Relaxed crystal structures

Sr2CoTeSe5 (I-4m2), relaxed in r2SCAN:
{"group": "I-4m2", "cell": {"a": 4.082, "c": 28.237}, "sites": [["Sr", "4e", 0, 0, 0.3619], ["Co", "2c", 0, 0.5, 0.25], ["Te", "2a", 0, 0, 0], ["Se", "2b", 0, 0, 0.5], ["Se", "4e", 0, 0, 0.098], ["Se", "4e", 0, 0, 0.2069]]}

Sr2CoTeSe5 (Pnma), relaxed in r2SCAN:
{"group": "Pnma", "cell": {"a": 12.319, "b": 8.744, "c": 9.061}, "sites": [["Sr", "8d", 0.1734, -0.0081, 0.8736], ["Co", "4c", 0.0955, 0.25, 0.1519], ["Te", "4c", 0.0219, 0.25, 0.5202], ["Se", "8d", 0.0558, 0.0423, 0.317], ["Se", "4c", 0.2825, 0.25, 0.1063], ["Se", "4c", -0.0129, 0.25, 0.9411], ["Se", "4c", 0.2193, 0.25, 0.6142]]}

Sr2CoTeSe5 (P1), relaxed in r2SCAN:
{"group": "P1", "cell": {"a": 6.15, "b": 6.111, "c": 53.745, "alpha": 90.77, "beta": 89.02, "gamma": 90.01}, "sites": [["Co", "1a", 0, 0, 0], ["Co", "1a", 0.5, 0.4801, 0], ["Se", "1a", 0.1268, 0.6158, 0.0085], ["Se", "1a", 0.6267, 0.8661, 0.0085], ["Se", "1a", 0.8653, 0.363, 0.989], ["Se", "1a", 0.3652, 0.1147, 0.989], ["Co", "1a", 0.6319, -0.0057, 0.0527], ["Co", "1a", 0.1318, 0.4979, 0.0527], ["Se", "1a", 0.7596, 0.6198, 0.0635], ["Se", "1a", 0.2597, 0.8748, 0.0635], ["Se", "1a", 0.5009, 0.3721, 0.0424], ["Se", "1a", 0.0007, 0.1176, 0.0424], ["Co", "1a", 0.2619, 0.0041, 0.1062], ["Co", "1a", 0.7616, 0.5011, 0.1062], ["Se", "1a", 0.3929, 0.6266, 0.1169], ["Se", "1a", 0.8905, 0.8818, 0.1169], ["Se", "1a", 0.1318, 0.3788, 0.0953], ["Se", "1a", 0.6318, 0.1243, 0.0952], ["Co", "1a", 0.8893, -0.0037, 0.159], ["Co", "1a", 0.3987, 0.5219, 0.1592], ["Se", "1a", 0.024, 0.6379, 0.1698], ["Se", "1a", 0.523, 0.885, 0.1705], ["Se", "1a", 0.7684, 0.3833, 0.149], ["Se", "1a", 0.2709, 0.131, 0.1488], ["Se", "1a", 0.4043, 0.4194, 0.2023], ["Se", "1a", 0.9879, 0.0638, 0.2014], ["Te", "1a", 0.7549, 0.49, 0.2238], ["Te", "1a", 0.7196, 0.9384, 0.2349], ["Te", "1a", 0.0677, 0.1158, 0.2936], ["Se", "1a", 0.1297, 0.5153, 0.2829], ["Te", "1a", 0.5376, 0.5826, 0.2883], ["Se", "1a", 0.5596, 0.6504, 0.3353], ["Te", "1a", 0.5909, 0.0576, 0.344], ["Se", "1a", 1.0019, 0.1114, 0.3403], ["Te", "1a", 0.4907, 0.0644, 0.4098], ["Se", "1a", 0.5401, 0.4725, 0.4016], ["Te", "1a", 0.9466, 0.5441, 0.4048], ["Se", "1a", 0.9848, 0.5903, 0.4515], ["Te", "1a", 1.0114, 0.9999, 0.461], ["Se", "1a", 0.4231, 0.0482, 0.4569], ["Sr", "1a", 0.0088, -0.0682, 0.5244], ["Sr", "1a", 0.5081, 0.4323, 0.5219], ["Se", "1a", 0.5089, -0.0674, 0.5227], ["Se", "1a", 0.0083, 0.4323, 0.5218], ["Se", "1a", -0.0006, -0.0602, 0.5821], ["Se", "1a", 0.4994, 0.4398, 0.5808], ["Sr", "1a", 0.4996, -0.0602, 0.581], ["Sr", "1a", -0.0005, 0.4395, 0.5807], ["Sr", "1a", -0.0093, -0.0533, 0.6402], ["Sr", "1a", 0.4908, 0.4467, 0.6397], ["Se", "1a", 0.4907, -0.0532, 0.6402], ["Se", "1a", -0.0093, 0.4467, 0.6401], ["Se", "1a", -0.018, -0.0464, 0.6991], ["Se", "1a", 0.482, 0.4536, 0.6989], ["Sr", "1a", 0.482, -0.0464, 0.6987], ["Sr", "1a", -0.018, 0.4536, 0.6986], ["Sr", "1a", -0.0267, -0.0396, 0.7575], ["Sr", "1a", 0.4733, 0.4606, 0.7574], ["Se", "1a", 0.4733, -0.0394, 0.7577], ["Se", "1a", -0.0267, 0.4604, 0.7577], ["Se", "1a", -0.0354, -0.0328, 0.8167], ["Se", "1a", 0.4646, 0.4678, 0.8166], ["Sr", "1a", 0.4647, -0.0323, 0.8162], ["Sr", "1a", -0.0353, 0.4672, 0.8162], ["Sr", "1a", -0.0439, -0.0264, 0.8754], ["Sr", "1a", 0.4561, 0.4752, 0.8753], ["Se", "1a", 0.456, -0.0246, 0.875], ["Se", "1a", -0.044, 0.4733, 0.875], ["Se", "1a", -0.0536, 0.9774, 0.9354], ["Se", "1a", 0.4465, 0.4856, 0.9352], ["Sr", "1a", 0.448, -0.0184, 0.9328], ["Sr", "1a", -0.052, 0.4809, 0.9328]]}

Sr2CoTeSe5 (P21), relaxed in r2SCAN:
{"group": "P2_1", "cell": {"a": 6.296, "b": 6.246, "c": 51.654, "beta": 92.6}, "sites": [["Sr", "2a", 0.0114, 0, 0.0304], ["Sr", "2a", 0.0342, 0.5001, 0.0913], ["Sr", "2a", 0.057, 0.0003, 0.152], ["Sr", "2a", 0.0784, 0.5005, 0.2132], ["Sr", "2a", 0.4183, 0.5004, 0.7874], ["Sr", "2a", 0.4431, 0.0001, 0.8482], ["Sr", "2a", 0.4657, 0.5, 0.9088], ["Sr", "2a", 0.4886, 0, 0.9696], ["Co", "2a", 0.0016, 0.4834, 0.5555], ["Co", "2a", 0.2504, 0.4866, 0.4448], ["Co", "2a", 0.2978, 0.9845, 0.5552], ["Co", "2a", 0.4516, 0.9865, 0.445], ["Te", "2a", 0.0594, 0.0015, 0.2769], ["Te", "2a", 0.1648, 0.5183, 0.648], ["Te", "2a", 0.1852, 0.9551, 0.6434], ["Te", "2a", 0.3796, 0.0017, 0.7242], ["Se", "2a", 0.0114, 0.5, 0.0304], ["Se", "2a", 0.0133, 0.159, 0.5316], ["Se", "2a", 0.0304, 0.812, 0.5795], ["Se", "2a", 0.0343, 0.0001, 0.0912], ["Se", "2a", 0.0454, 0.5014, 0.276], ["Se", "2a", 0.057, 0.5003, 0.1522], ["Se", "2a", 0.081, 0.0008, 0.2128], ["Se", "2a", 0.1602, 0.9799, 0.3267], ["Se", "2a", 0.2204, 0.7922, 0.4175], ["Se", "2a", 0.2357, 0.1784, 0.4713], ["Se", "2a", 0.2664, 0.658, 0.5315], ["Se", "2a", 0.2876, 0.3097, 0.5796], ["Se", "2a", 0.3535, 0.5014, 0.7246], ["Se", "2a", 0.4209, 0.0002, 0.7877], ["Se", "2a", 0.4429, 0.5001, 0.848], ["Se", "2a", 0.4616, 0.2912, 0.4177], ["Se", "2a", 0.4658, 0, 0.9089], ["Se", "2a", 0.4831, 0.6779, 0.4716], ["Se", "2a", 0.4877, 0.0182, 0.6762], ["Se", "2a", 0.4886, 0.5, 0.9696]]}
